Relaxed point defects in Bi2SeO5 (Aem2)

Each is one defect in a periodic cell, named by the atoms that it adds and removes. Nearby atoms may have rearranged, and its site needn't be the most stable one. Unless it was free, the lattice is the bulk crystal's, which may come from another functional.

One interstitial Bi atom (Bi25O60Se12, charge +3), loosely relaxed in r2SCAN+rVV10:
97
Lattice="-11.3243 0 0 0 8.1218 8.2126 0 8.1218 -8.2126" pbc="T T T"
O -11.291 8.079 -6.86
Se -7.335 6.88 -5.793
Se -4.045 9.567 -5.731
Bi -1.219 6.796 -5.602
Bi -10.022 9.449 -5.643
O -8.859 7.219 -5.124
O -2.562 9.087 -5.045
O -4.717 10.626 -4.568
O -6.502 6.123 -4.484
O -11.234 5.432 -4.355
O -3.457 5.719 -4.289
O -7.953 10.673 -4.252
O -0.048 10.738 -4.297
O -11.275 8.078 -4.159
O -8.939 4.273 -3.525
O -2.289 12.495 -3.508
Se -7.278 9.557 -3.113
Se -4.047 6.813 -3.022
Bi -7.004 4.119 -2.852
Bi -9.977 6.646 -2.948
Bi -1.206 9.392 -2.906
Bi -4.285 12.277 -2.936
Bi -10.02 12.13 -2.772
Bi -1.296 4.016 -2.749
O -2.5 7.108 -2.389
O -8.748 9.085 -2.401
O -6.567 10.601 -1.964
O -4.772 5.746 -1.929
O -6.536 13.854 -1.745
O -0.107 2.589 -1.641
O -0.009 5.394 -1.625
O -11.302 10.771 -1.571
O -0.01 13.478 -1.582
O -4.813 2.305 -1.492
O -7.844 2.545 -1.469
O -3.396 10.613 -1.549
O -11.295 8.064 -1.434
O -7.807 5.514 -1.337
O -3.369 13.744 -1.273
O -2.269 4.239 -0.751
Se -4.229 9.334 -0.792
O -9.075 12.215 -0.709
Se -7.254 1.418 -0.268
Se -7.146 6.751 -0.291
Se -4.002 15.024 -0.323
Bi -1.235 6.62 -0.232
Bi -10.018 9.44 -0.217
Bi -7.078 12.144 -0.232
Bi -10.099 14.766 -0.167
Bi -1.23 1.3 -0.141
Bi -4.248 4.082 -0.117
Bi -1.295 12.082 -0.109
Bi -9.98 3.988 -0.045
O -8.787 0.985 0.339
O -2.971 8.815 0.271
O -8.63 7.229 0.386
O -5.2 10.12 0.405
O -2.603 15.447 0.516
O -6.613 2.441 0.933
O -6.402 5.83 0.929
O -4.913 14.21 0.917
O -11.191 2.634 1.146
O -11.222 5.41 1.093
O -0.052 10.749 1.123
O -0.213 13.508 1.147
O -3.374 2.535 1.314
O -11.156 8.071 1.312
O -8.06 10.58 1.36
O -3.3 5.454 1.544
O -7.793 13.636 1.48
O -3.064 11.676 1.807
O -8.985 4.328 1.961
Se -7.251 9.385 2.299
Bi -3.953 9.771 2.283
Bi -9.882 6.526 2.499
Se -4.105 6.64 2.48
Bi -6.994 4.11 2.562
Bi -0.887 9.355 2.637
Bi -4.763 12.82 2.556
Bi -1.264 3.994 2.697
Bi -9.946 12.206 2.674
O -6.125 10.402 3.191
O -2.747 7.315 3.277
O -8.446 8.994 3.411
O -4.915 5.754 3.692
O -11.32 5.415 3.83
O -11.061 10.718 3.845
O -11.225 8.061 4.103
O -7.918 5.551 4.17
O -3.521 10.693 4.435
Bi -1.313 6.593 5.237
Se -7.283 6.713 5.28
Bi -10.009 9.361 5.411
Se -4.137 9.463 5.495
O -8.779 7.141 5.989
O -2.679 8.872 6.123
O -11.302 8.05 6.851

One interstitial Bi atom (Bi25O60Se12, charge +2, atomic moments summing to 0.8 μB), relaxed in r2SCAN+rVV10:
97
Lattice="-11.3243 0 0 0 8.1218 8.2126 0 8.1218 -8.2126" pbc="T T T"
O -11.303 8.055 -6.847
Se -7.281 6.871 -5.803
Se -4.048 9.57 -5.744
Bi -1.226 6.787 -5.584
Bi -10.033 9.435 -5.634
O -8.768 7.251 -5.074
O -2.574 9.09 -5.037
O -4.735 10.641 -4.6
O -6.427 6.063 -4.537
O -11.225 5.445 -4.367
O -7.948 10.62 -4.346
O -0.049 10.733 -4.295
O -3.438 5.522 -4.192
O -11.266 8.07 -4.163
O -8.954 4.379 -3.493
O -2.296 12.494 -3.531
Se -7.295 9.577 -3.131
Se -3.963 6.752 -3.041
Bi -4.294 12.297 -2.968
Bi -9.941 6.618 -2.943
Bi -1.182 9.371 -2.888
Bi -1.291 4.01 -2.755
Bi -7.006 4.133 -2.837
Bi -10.012 12.102 -2.761
O -2.381 7.028 -2.474
O -8.77 9.147 -2.405
O -6.608 10.7 -2.046
O -4.712 5.838 -1.836
O -3.393 10.586 -1.705
O -6.52 13.874 -1.744
O -4.783 2.357 -1.595
O -0.133 2.558 -1.63
O -11.304 5.38 -1.623
O -11.276 10.746 -1.566
O -11.305 13.468 -1.594
O -7.863 2.562 -1.464
O -11.273 8.06 -1.403
O -7.892 5.597 -1.259
O -3.363 13.736 -1.29
Se -4.289 9.325 -0.974
O -2.259 4.233 -0.756
O -9.078 12.247 -0.685
Se -7.25 1.437 -0.281
Se -4.044 14.991 -0.333
Bi -1.226 6.613 -0.242
Se -7.152 6.792 -0.246
Bi -10.016 9.43 -0.172
Bi -7.074 12.159 -0.219
Bi -10.101 14.727 -0.162
Bi -1.24 1.276 -0.134
Bi -4.243 4.09 -0.14
Bi -1.309 12.067 -0.088
Bi -9.983 3.971 -0.049
O -3.053 8.74 0.068
O -5.185 10.164 0.245
O -8.769 0.999 0.35
O -8.568 7.345 0.518
O -2.678 15.423 0.561
O -4.973 14.109 0.845
O -6.58 2.466 0.901
O -6.384 5.838 0.943
O -11.202 2.616 1.148
O -11.217 5.399 1.085
O -0.058 10.741 1.138
O -0.23 13.505 1.142
O -3.372 2.53 1.3
O -11.181 8.054 1.321
O -8.021 10.62 1.449
O -3.307 5.468 1.529
O -7.817 13.661 1.464
O -2.907 11.749 1.74
O -8.969 4.331 1.938
Bi -3.904 9.834 2.11
Bi -6.982 4.121 2.539
Bi -9.884 6.539 2.505
Se -4.074 6.679 2.47
Bi -4.718 12.728 2.523
Se -7.294 9.531 2.576
Bi -1.26 3.993 2.694
Bi -0.899 9.348 2.679
Bi -9.935 12.201 2.699
O -2.701 7.291 3.284
O -8.671 8.898 3.324
O -4.913 5.802 3.671
O -11.314 5.388 3.838
O -6.653 10.618 3.751
O -11.036 10.731 3.885
O -11.222 8.03 4.144
O -7.914 5.536 4.181
O -3.356 10.616 4.385
Bi -1.309 6.571 5.247
Se -7.281 6.711 5.276
Bi -10.011 9.333 5.432
Se -4.1 9.46 5.429
O -8.768 7.14 6.003
O -2.722 8.795 6.16
O -11.31 8.027 6.873

One interstitial Se atom (Bi24O60Se13, charge +6), loosely relaxed in r2SCAN+rVV10:
97
Lattice="-11.3243 0 0 0 8.1218 8.2126 0 8.1218 -8.2126" pbc="T T T"
O -0.037 8.092 -6.952
Se -4.075 9.549 -5.758
Bi -1.486 7.05 -5.705
Bi -10.054 9.505 -5.716
Se -7.048 6.747 -5.62
O -2.554 9.079 -5.067
O -8.515 7.218 -4.937
O -0.191 5.276 -4.716
O -4.72 10.557 -4.554
O -6.367 5.658 -4.485
O -0.029 10.751 -4.345
O -0.023 8.042 -4.201
O -3.47 5.573 -4.096
O -8.023 10.642 -4.048
O -8.81 4.06 -3.625
O -2.173 12.181 -3.19
Se -4.089 6.735 -2.968
Bi -1.278 9.443 -2.964
Se -7.314 9.464 -3.015
Bi -10.031 6.826 -2.872
Bi -4.264 12.181 -2.93
Bi -9.959 12.182 -2.828
Bi -6.921 4.061 -2.667
Bi -1.437 4.063 -2.682
O -2.559 7.188 -2.345
O -8.77 8.926 -2.236
O -4.77 2.38 -1.755
O -4.764 5.742 -1.752
O -6.557 10.42 -1.822
O -6.566 13.95 -1.808
O -0.08 2.65 -1.717
O -0.079 5.473 -1.712
O -11.284 10.783 -1.622
O -11.28 13.584 -1.621
O -11.24 8.11 -1.45
O -7.993 2.492 -1.392
O -7.993 5.62 -1.379
O -3.409 10.572 -1.369
O -3.417 13.79 -1.37
Bi -1.495 12.184 -0.752
O -2.267 4.053 -0.662
O -8.963 12.17 -0.745
Bi -6.922 12.179 -0.404
Se -7.298 1.358 -0.257
Bi -1.322 1.427 -0.253
Bi -1.319 6.701 -0.25
Se -7.3 6.766 -0.254
Bi -10.037 9.461 -0.221
Se -4.125 9.473 -0.226
Bi -10.038 14.912 -0.219
Se -4.12 14.895 -0.226
Bi -4.29 4.059 -0.125
Bi -10.044 4.062 -0.02
O -8.797 0.816 0.378
O -8.801 7.309 0.376
O -2.668 8.845 0.43
O -2.654 15.511 0.422
O -6.673 2.374 0.958
O -6.671 5.765 0.97
O -4.705 10.516 0.985
O -4.7 13.86 0.992
O -11.305 2.674 1.134
O -11.304 5.448 1.135
O -0.357 10.948 1.07
O -0.347 13.412 1.07
O -3.385 2.522 1.329
O -3.387 5.599 1.322
O -0.036 8.151 1.261
O -7.722 10.701 1.481
O -7.705 13.654 1.481
O -9.12 4.071 2.038
O -2.312 12.188 2.156
Se -0.638 12.182 2.304
Bi -10.048 6.733 2.495
Se -4.067 6.692 2.455
Bi -1.483 9.189 2.509
Bi -9.045 12.187 2.525
Bi -7.116 4.065 2.559
Se -7.041 9.499 2.591
Bi -1.245 4.063 2.718
Bi -4.483 12.187 2.723
O -2.54 7.149 3.143
O -8.494 9.009 3.291
O -0.19 10.965 3.495
O -4.714 5.678 3.655
O -6.365 10.601 3.718
O -0.026 5.492 3.869
O -0.022 8.2 4.012
O -3.466 10.684 4.121
O -8.021 5.602 4.172
Se -7.315 6.782 5.205
Bi -1.275 6.801 5.249
Se -4.091 9.515 5.239
Bi -10.029 9.42 5.339
O -2.566 9.053 5.866
O -8.774 7.322 5.976
O -11.237 8.138 6.763

One interstitial Se atom (Bi24O60Se13, charge +4), loosely relaxed in r2SCAN+rVV10:
97
Lattice="-11.3243 0 0 0 8.1218 8.2126 0 8.1218 -8.2126" pbc="T T T"
O -11.304 8.122 -6.891
Se -4.008 9.541 -5.764
Se -7.192 6.776 -5.688
Bi -9.971 9.564 -5.688
Bi -1.268 7.062 -5.531
O -2.458 9.147 -5.106
O -8.567 7.382 -4.891
O -4.672 10.547 -4.557
O -6.532 5.667 -4.537
O -11.074 5.538 -4.409
O -3.473 5.496 -4.368
O -0.015 10.789 -4.337
O -11.185 8.189 -4.142
O -7.957 10.652 -4.054
O -8.944 4.063 -3.308
O -2.222 12.177 -3.178
Se -3.948 6.636 -3.149
Bi -9.949 6.748 -2.899
Bi -1.201 9.44 -2.942
Se -7.258 9.556 -2.917
Bi -4.35 12.178 -2.938
Bi -9.916 12.18 -2.834
Bi -6.917 4.059 -2.735
Bi -1.241 4.065 -2.708
O -2.356 6.936 -2.58
O -8.718 9.091 -2.131
O -4.658 2.423 -1.919
O -4.651 5.675 -1.93
O -6.509 10.601 -1.801
O -6.508 13.774 -1.796
O -11.256 10.782 -1.658
O -11.253 13.583 -1.659
O -11.305 2.673 -1.599
O -11.301 5.448 -1.588
O -11.262 8.122 -1.42
O -7.867 2.52 -1.302
O -7.864 5.59 -1.288
O -3.447 10.603 -1.327
O -3.451 13.762 -1.33
Bi -1.618 12.184 -0.957
O -2.214 4.044 -0.728
O -9.071 12.191 -0.725
Se -7.254 1.326 -0.209
Bi -1.255 1.41 -0.222
Bi -4.224 4.055 -0.229
Bi -1.253 6.721 -0.215
Se -7.251 6.799 -0.211
Se -4.162 9.445 -0.208
Bi -10.016 9.489 -0.218
Bi -10.016 14.873 -0.222
Se -4.156 14.924 -0.211
Bi -10.016 4.061 -0.052
Bi -7.094 12.187 -0.139
O -8.776 0.776 0.368
O -8.774 7.35 0.367
O -2.758 8.88 0.571
O -2.745 15.476 0.567
O -4.974 10.42 0.925
O -4.975 13.956 0.923
O -6.648 2.277 1.066
O -11.299 2.69 1.145
O -11.3 5.432 1.145
O -6.635 5.867 1.074
O -3.401 5.621 1.24
O -0.598 10.908 1.165
O -0.578 13.443 1.174
O -3.397 2.524 1.282
O -11.302 8.121 1.317
O -2.861 12.194 1.324
O -7.984 10.576 1.443
O -7.979 13.794 1.44
O -9.077 4.095 2.067
Se -1.339 12.178 2.068
Se -3.999 6.695 2.439
Bi -9.958 6.659 2.522
Se -7.188 9.473 2.522
Bi -4.721 12.191 2.547
Bi -7.069 4.069 2.568
Bi -1.228 4.064 2.7
Bi -1.261 9.172 2.684
Bi -9.683 12.187 2.935
O -2.443 7.065 3.096
O -8.553 8.858 3.328
O -4.66 5.654 3.619
O -6.527 10.585 3.672
O -11.07 10.702 3.789
O -0.005 5.448 3.879
O -3.465 10.787 3.871
O -11.184 8.051 4.071
O -7.957 5.598 4.167
Se -3.952 9.613 5.055
Se -7.258 6.697 5.301
Bi -1.197 6.804 5.271
Bi -9.949 9.495 5.309
O -2.366 9.287 5.626
O -8.717 7.166 6.086
O -11.265 8.123 6.794

One interstitial Se atom (Bi24O60Se13, charge +5, atomic moments summing to 0.8 μB), loosely relaxed in r2SCAN+rVV10:
97
Lattice="-11.3243 0 0 0 8.1218 8.2126 0 8.1218 -8.2126" pbc="T T T"
O -0.048 8.098 -6.934
Se -7.031 6.75 -5.706
Bi -1.464 6.982 -5.692
Bi -10.073 9.497 -5.714
Se -4.087 9.539 -5.747
O -2.578 9.056 -5.059
O -8.468 7.2 -4.949
O -6.45 5.483 -4.681
O -0.079 5.374 -4.6
O -4.74 10.545 -4.543
O -0.043 10.76 -4.356
O -0.043 8.068 -4.197
O -3.48 5.61 -4.059
O -8.032 10.656 -4.081
O -8.857 4.042 -3.469
O -2.194 12.175 -3.274
Se -7.335 9.474 -3.037
Bi -1.306 9.472 -2.966
Bi -10.088 6.792 -2.902
Se -4.137 6.762 -2.948
Bi -4.257 12.181 -2.934
Bi -9.981 12.183 -2.844
Bi -1.441 4.065 -2.726
Bi -6.92 4.046 -2.618
O -2.645 7.27 -2.295
O -8.788 8.955 -2.268
O -6.566 10.441 -1.855
O -6.564 13.936 -1.837
O -4.836 2.333 -1.733
O -0.117 2.645 -1.717
O -0.111 5.478 -1.702
O -4.81 5.755 -1.742
O -11.301 10.803 -1.629
O -11.302 13.563 -1.63
O -11.279 8.119 -1.455
O -7.963 2.489 -1.363
O -7.959 5.607 -1.352
O -3.394 10.576 -1.378
O -3.388 13.787 -1.373
O -8.991 12.177 -0.762
O -2.3 4.013 -0.704
Bi -1.446 12.185 -0.623
Bi -6.952 12.185 -0.432
Se -7.3 1.341 -0.226
Bi -1.331 1.415 -0.244
Bi -1.319 6.734 -0.235
Se -7.296 6.777 -0.239
Bi -10.06 9.478 -0.213
Se -4.106 9.482 -0.235
Bi -10.069 14.899 -0.213
Se -4.1 14.884 -0.231
Bi -4.297 4.047 -0.119
Bi -10.056 4.064 -0.03
O -8.812 0.832 0.391
O -8.807 7.292 0.382
O -2.66 8.855 0.43
O -2.656 15.512 0.437
O -6.663 2.35 0.99
O -6.642 5.795 0.99
O -4.66 10.536 0.984
O -0.347 10.866 1.04
O -0.346 13.494 1.035
O -4.654 13.832 0.99
O -11.296 2.668 1.125
O -11.304 5.456 1.12
O -3.398 2.526 1.345
O -3.393 5.588 1.319
O -0.043 8.143 1.271
O -7.746 13.816 1.297
O -7.777 10.597 1.353
O -9.111 4.12 2.011
Se -4.072 6.692 2.449
O -2.073 12.19 2.357
Se -0.345 12.181 2.364
Bi -10.049 6.714 2.49
Bi -1.452 9.25 2.523
Se -7.035 9.505 2.522
Bi -7.113 4.077 2.561
Bi -8.842 12.224 2.642
Bi -1.277 4.063 2.722
Bi -4.365 12.182 2.705
O -2.556 7.159 3.135
O -8.446 9.014 3.293
O -4.728 5.681 3.648
O -6.42 10.742 3.561
O -0.095 10.873 3.618
O -0.036 5.479 3.858
O -0.042 8.177 4.013
O -8.02 5.602 4.146
O -3.466 10.666 4.191
Se -7.332 6.785 5.194
Bi -1.299 6.778 5.246
Bi -10.084 9.455 5.303
Se -4.14 9.482 5.259
O -2.66 8.958 5.926
O -8.79 7.297 5.953
O -11.283 8.132 6.756

O in place of one Bi atom (Bi23O61Se12, charge +1), loosely relaxed in r2SCAN+rVV10:
96
Lattice="-11.3243 0 0 0 8.1218 8.2126 0 8.1218 -8.2126" pbc="T T T"
O -11.279 8.028 -6.933
Se -4.03 9.523 -5.766
Bi -1.337 6.629 -5.732
Se -7.305 6.681 -5.726
Bi -10.05 9.413 -5.656
O -2.51 9.003 -5.189
O -8.765 7.219 -5.018
O -6.643 5.672 -4.498
O -4.621 10.47 -4.489
O -11.321 5.417 -4.365
O -0.085 10.755 -4.419
O -11.285 8.112 -4.178
O -3.431 5.596 -4.112
O -8.224 10.645 -3.858
O -2.309 12.408 -3.566
O -9.111 3.891 -3.433
Bi -10.056 6.734 -2.953
Se -4.093 6.754 -3.008
Bi -1.244 9.435 -2.964
Se -7.34 9.508 -2.968
Bi -4.316 12.198 -3.017
Bi -7.106 4.035 -2.907
Bi -1.422 4.06 -2.813
Bi -9.985 12.141 -2.808
O -2.608 7.216 -2.296
O -8.632 8.734 -2.134
O -6.483 13.848 -1.869
O -4.793 2.453 -1.832
O -4.855 5.789 -1.832
O -6.578 10.45 -1.738
O -11.239 10.705 -1.67
O -0.083 2.715 -1.621
O -0.065 5.389 -1.632
O -0.009 13.542 -1.645
O -0.016 8.042 -1.453
O -3.382 10.662 -1.44
O -8.006 2.446 -1.253
O -8.051 5.521 -1.323
O -3.398 13.666 -1.339
O -2.352 4.292 -0.75
O -9.047 12.114 -0.775
Se -7.323 1.089 -0.503
Se -7.258 6.767 -0.356
Bi -10.106 4.047 -0.289
Se -4.05 9.529 -0.324
Se -4.048 14.869 -0.298
Bi -1.225 1.288 -0.174
Bi -1.311 6.66 -0.209
Bi -10.06 9.438 -0.221
Bi -7.068 12.104 -0.178
Bi -10.121 14.793 -0.225
Bi -4.349 4.165 -0.135
Bi -1.319 12.117 -0.098
O -2.575 9.008 0.364
O -2.566 15.382 0.398
O -8.645 7.314 0.483
O -8.488 0.625 0.592
O -6.392 5.891 0.78
O -4.722 10.534 0.892
O -4.799 13.968 0.941
O -11.111 2.608 1.052
O -11.184 5.39 1.066
O -0.09 10.757 1.128
O -0.06 13.537 1.072
O -3.44 2.54 1.286
O -6.507 2.88 1.271
O -0.023 8.078 1.299
O -3.435 5.575 1.44
O -7.935 10.64 1.363
O -7.991 13.673 1.388
O -8.548 3.614 1.706
O -7.257 3.781 1.866
O -2.308 12.387 1.953
Bi -10.064 6.795 2.532
Se -4.148 6.762 2.491
Bi -1.312 9.425 2.513
Se -7.26 9.494 2.47
Bi -4.302 12.227 2.502
Bi -1.306 4.026 2.63
Bi -10.088 12.129 2.691
O -2.676 7.309 3.175
O -8.741 8.993 3.166
O -0.109 5.469 3.745
O -4.842 5.841 3.736
O -6.576 10.48 3.684
O -0.036 10.756 3.858
O -0.007 8.088 3.993
O -3.421 10.706 4.053
O -8.637 6.174 4.828
Bi -1.341 6.621 5.192
Bi -10.121 9.533 5.209
Se -4.049 9.577 5.214
Se -7.15 6.816 5.253
O -2.547 9.155 5.9
O -7.93 8.019 6.424
O -11.295 8.132 6.766

O in place of one Bi atom (Bi23O61Se12, charge +3), loosely relaxed in r2SCAN+rVV10:
96
Lattice="-11.3243 0 0 0 8.1218 8.2126 0 8.1218 -8.2126" pbc="T T T"
O -11.271 8.052 -6.941
Se -7.351 6.626 -5.761
Se -3.956 9.584 -5.775
Bi -1.35 6.661 -5.701
Bi -10.041 9.366 -5.67
O -2.409 9.114 -5.197
O -8.848 7.107 -5.097
O -6.703 5.578 -4.57
O -4.585 10.509 -4.501
O -11.323 5.427 -4.313
O -11.222 10.815 -4.277
O -0.004 8.128 -4.214
O -3.389 5.598 -4.077
O -8.397 11.303 -3.732
O -9.096 3.729 -3.464
O -2.207 12.282 -3.496
Se -7.53 9.894 -3.127
Se -4.095 6.765 -3.007
Bi -4.217 12.199 -2.984
Bi -7.094 3.976 -2.937
Bi -10.095 6.781 -2.947
Bi -1.31 9.449 -2.943
Bi -1.388 4.058 -2.814
Bi -10.148 12.168 -2.776
O -8.805 9.026 -2.431
O -2.627 7.276 -2.274
O -4.71 2.388 -1.804
O -4.857 5.8 -1.835
O -6.642 10.462 -1.802
O -6.528 13.803 -1.84
O -0.044 2.708 -1.577
O -0.042 5.413 -1.594
O -11.296 10.768 -1.644
O -0.007 13.513 -1.632
O -0.065 8.101 -1.476
O -8.066 5.441 -1.38
O -3.336 10.593 -1.413
O -7.998 2.406 -1.283
O -3.332 13.719 -1.319
O -9.08 12.134 -0.893
O -2.338 4.356 -0.77
Se -7.329 1.043 -0.538
Se -7.295 6.717 -0.426
Se -4.077 9.514 -0.29
Se -4.073 14.858 -0.266
Bi -1.243 1.288 -0.165
Bi -10.131 4.068 -0.242
Bi -1.345 6.644 -0.191
Bi -10.087 9.442 -0.207
Bi -7.074 12.117 -0.192
Bi -10.113 14.807 -0.197
Bi -4.336 4.174 -0.139
Bi -1.387 12.135 -0.047
O -8.733 7.269 0.343
O -2.656 8.945 0.46
O -2.639 15.439 0.48
O -8.505 0.593 0.553
O -6.451 5.897 0.754
O -4.753 10.597 0.863
O -4.81 13.885 0.933
O -0.096 10.757 1.115
O -0.089 13.562 1.081
O -11.142 2.617 1.153
O -6.465 2.821 1.22
O -11.225 5.394 1.158
O -3.359 2.617 1.293
O -11.277 8.096 1.283
O -8.019 13.656 1.285
O -3.414 5.551 1.422
O -8.009 10.676 1.377
O -8.508 3.553 1.666
O -7.219 3.727 1.808
O -2.283 12.374 2.005
Se -7.269 9.5 2.425
Se -4.042 6.742 2.516
Bi -9.98 6.806 2.507
Bi -1.293 9.384 2.519
Bi -4.279 12.208 2.548
Bi -1.223 4.01 2.691
Bi -10.099 12.144 2.688
O -2.489 7.193 3.111
O -8.716 8.937 3.161
O -6.54 10.443 3.637
O -4.696 5.851 3.797
O -0.018 10.737 3.85
O -11.167 5.31 3.921
O -11.29 8.026 3.963
O -3.362 10.673 4.083
O -8.826 6.037 4.997
Bi -1.306 6.731 5.241
Se -4.018 9.525 5.205
Bi -10.051 9.581 5.194
Se -7.281 6.67 5.259
O -2.517 9.025 5.881
O -7.939 7.981 6.349
O -0.047 8.065 6.763

O in place of one Bi atom (Bi23O61Se12, charge -1, atomic moments summing to 1.7 μB), loosely relaxed in r2SCAN+rVV10:
96
Lattice="-11.3243 0 0 0 8.1218 8.2126 0 8.1218 -8.2126" pbc="T T T"
O -0.022 8.125 -6.895
Se -7.294 6.712 -5.752
Bi -1.307 6.716 -5.703
Bi -10.047 9.436 -5.685
Se -4.096 9.48 -5.706
O -8.789 7.199 -5.058
O -2.607 8.932 -5.059
O -6.608 5.732 -4.536
O -11.312 5.462 -4.36
O -4.759 10.384 -4.432
O -0.111 10.756 -4.443
O -3.427 5.609 -4.199
O -11.299 8.133 -4.158
O -8.236 10.603 -3.86
O -2.331 12.172 -3.562
O -9.104 4.033 -3.414
Se -4.058 6.701 -3.006
Se -7.339 9.483 -2.976
Bi -1.266 9.514 -2.976
Bi -4.345 12.181 -3.021
Bi -10.052 6.735 -2.945
Bi -7.097 4.054 -2.844
Bi -1.451 4.069 -2.759
Bi -9.947 12.179 -2.837
O -2.553 7.118 -2.313
O -8.632 8.737 -2.114
O -4.81 2.379 -1.856
O -4.765 5.655 -1.872
O -6.564 10.445 -1.773
O -6.617 13.893 -1.759
O -11.24 10.736 -1.671
O -11.207 13.642 -1.664
O -0.091 2.731 -1.628
O -0.096 5.402 -1.609
O -7.978 2.497 -1.364
O -7.983 5.613 -1.365
O -11.315 8.068 -1.412
O -3.414 10.693 -1.38
O -3.424 13.678 -1.379
O -9.03 12.076 -0.798
O -2.371 3.957 -0.723
Se -7.192 1.286 -0.342
Bi -10.108 4.068 -0.316
Se -7.191 6.827 -0.347
Se -4.059 9.51 -0.313
Se -4.068 14.859 -0.309
Bi -1.281 1.422 -0.175
Bi -10.022 9.509 -0.234
Bi -7.041 12.157 -0.235
Bi -10.054 14.932 -0.21
Bi -4.391 4.026 -0.068
Bi -1.237 6.766 -0.146
Bi -1.285 12.192 -0.083
O -2.577 9.002 0.38
O -2.591 15.369 0.388
O -8.607 0.81 0.521
O -8.599 7.322 0.513
O -6.321 2.202 0.748
O -6.32 5.915 0.743
O -4.772 10.453 0.925
O -4.786 13.914 0.927
O -11.139 2.679 1.052
O -11.119 5.461 1.057
O -0.077 10.798 1.103
O -0.075 13.582 1.1
O -0.009 8.136 1.32
O -3.411 5.533 1.414
O -7.926 10.645 1.363
O -7.943 13.684 1.35
O -3.414 2.561 1.46
O -2.323 12.206 1.925
O -8.694 4.056 2.107
O -7.463 4.075 2.189
Se -4.074 6.735 2.474
Bi -10.028 6.819 2.531
Se -7.264 9.51 2.479
Bi -1.293 9.526 2.514
Bi -4.313 12.195 2.503
Bi -1.318 4.072 2.653
Bi -10.07 12.192 2.72
O -2.572 7.26 3.116
O -8.751 9.019 3.185
O -4.744 5.835 3.747
O -6.576 10.506 3.678
O -0.093 5.489 3.775
O -11.32 10.795 3.849
O -11.297 8.123 4.048
O -3.412 10.688 4.062
O -8.276 5.666 4.359
Bi -1.245 6.739 5.24
Se -4.062 9.531 5.184
Se -7.354 6.761 5.252
Bi -10.04 9.536 5.262
O -2.569 9.084 5.891
O -8.626 7.536 6.111
O -0.003 8.197 6.8

O in place of one Bi atom (Bi23O61Se12, charge -3), loosely relaxed in r2SCAN+rVV10:
96
Lattice="-11.3243 0 0 0 8.1218 8.2126 0 8.1218 -8.2126" pbc="T T T"
O -11.258 8.14 -6.9
Bi -9.856 9.653 -5.785
Se -7.217 6.768 -5.718
Bi -1.195 6.795 -5.692
Se -4.051 9.478 -5.721
O -2.569 8.938 -5.059
O -8.664 7.31 -5.001
O -6.537 5.764 -4.509
O -11.202 5.47 -4.446
O -4.764 10.323 -4.434
O -0.097 10.709 -4.407
O -3.393 5.62 -4.153
O -0.028 8.07 -4.097
O -8.287 10.552 -3.828
O -2.324 12.071 -3.615
O -9.034 4.035 -3.469
Bi -4.321 12.156 -3.053
Bi -10.069 6.715 -2.952
Se -4.112 6.716 -3.014
Bi -1.251 9.526 -2.962
Bi -7.042 4.062 -2.866
Se -7.317 9.483 -2.943
Bi -9.889 12.201 -2.903
Bi -1.454 4.055 -2.762
O -2.69 7.251 -2.259
O -8.515 8.69 -2.025
O -4.866 2.386 -1.896
O -4.799 5.656 -1.872
O -6.545 10.516 -1.794
O -0.151 2.663 -1.706
O -0.212 5.49 -1.738
O -11.165 10.735 -1.665
O -11.218 13.654 -1.658
O -6.512 13.966 -1.722
O -11.277 8.091 -1.388
O -3.441 10.708 -1.388
O -3.427 13.64 -1.399
O -7.914 2.55 -1.298
O -7.899 5.559 -1.321
O -2.386 3.926 -0.771
O -8.969 12.261 -0.813
Se -7.115 1.309 -0.337
Se -7.106 6.746 -0.286
Se -4.066 9.525 -0.311
Se -4.039 14.843 -0.333
Bi -1.264 1.4 -0.203
Bi -9.941 4.039 -0.224
Bi -1.223 6.786 -0.175
Bi -10.016 9.472 -0.189
Bi -7.008 12.222 -0.214
Bi -10.018 14.895 -0.214
Bi -4.395 4.018 -0.055
Bi -1.242 12.198 -0.102
O -2.551 15.324 0.347
O -2.587 9.032 0.378
O -8.505 0.803 0.549
O -8.506 7.212 0.596
O -6.209 2.187 0.759
O -6.243 5.799 0.788
O -11.06 5.553 0.915
O -4.782 10.471 0.927
O -4.76 13.918 0.919
O -11.176 2.646 0.971
O -0.039 10.801 1.072
O -0.031 13.571 1.077
O -11.3 8.143 1.315
O -7.879 10.653 1.345
O -3.378 5.499 1.423
O -7.891 13.738 1.401
O -3.379 2.602 1.493
O -8.801 3.631 1.701
O -2.294 12.156 1.905
Bi -9.915 6.623 2.524
Se -4.041 6.725 2.453
Se -7.213 9.516 2.459
Bi -1.239 9.505 2.513
Bi -4.265 12.196 2.495
Bi -1.185 4.062 2.661
O -9.693 4.286 2.681
Bi -9.988 12.186 2.661
O -2.556 7.281 3.091
O -8.668 9.028 3.196
O -6.502 10.529 3.641
O -0.133 5.564 3.836
O -4.702 5.856 3.753
O -11.235 10.808 3.781
O -0.03 8.201 4.101
O -3.427 10.648 4.053
O -8.139 5.691 4.365
Se -4.127 9.511 5.158
Bi -10.046 9.559 5.239
Se -7.277 6.811 5.282
Bi -1.242 6.811 5.292
O -2.68 9.023 5.916
O -8.577 7.552 6.114
O -11.293 8.177 6.803
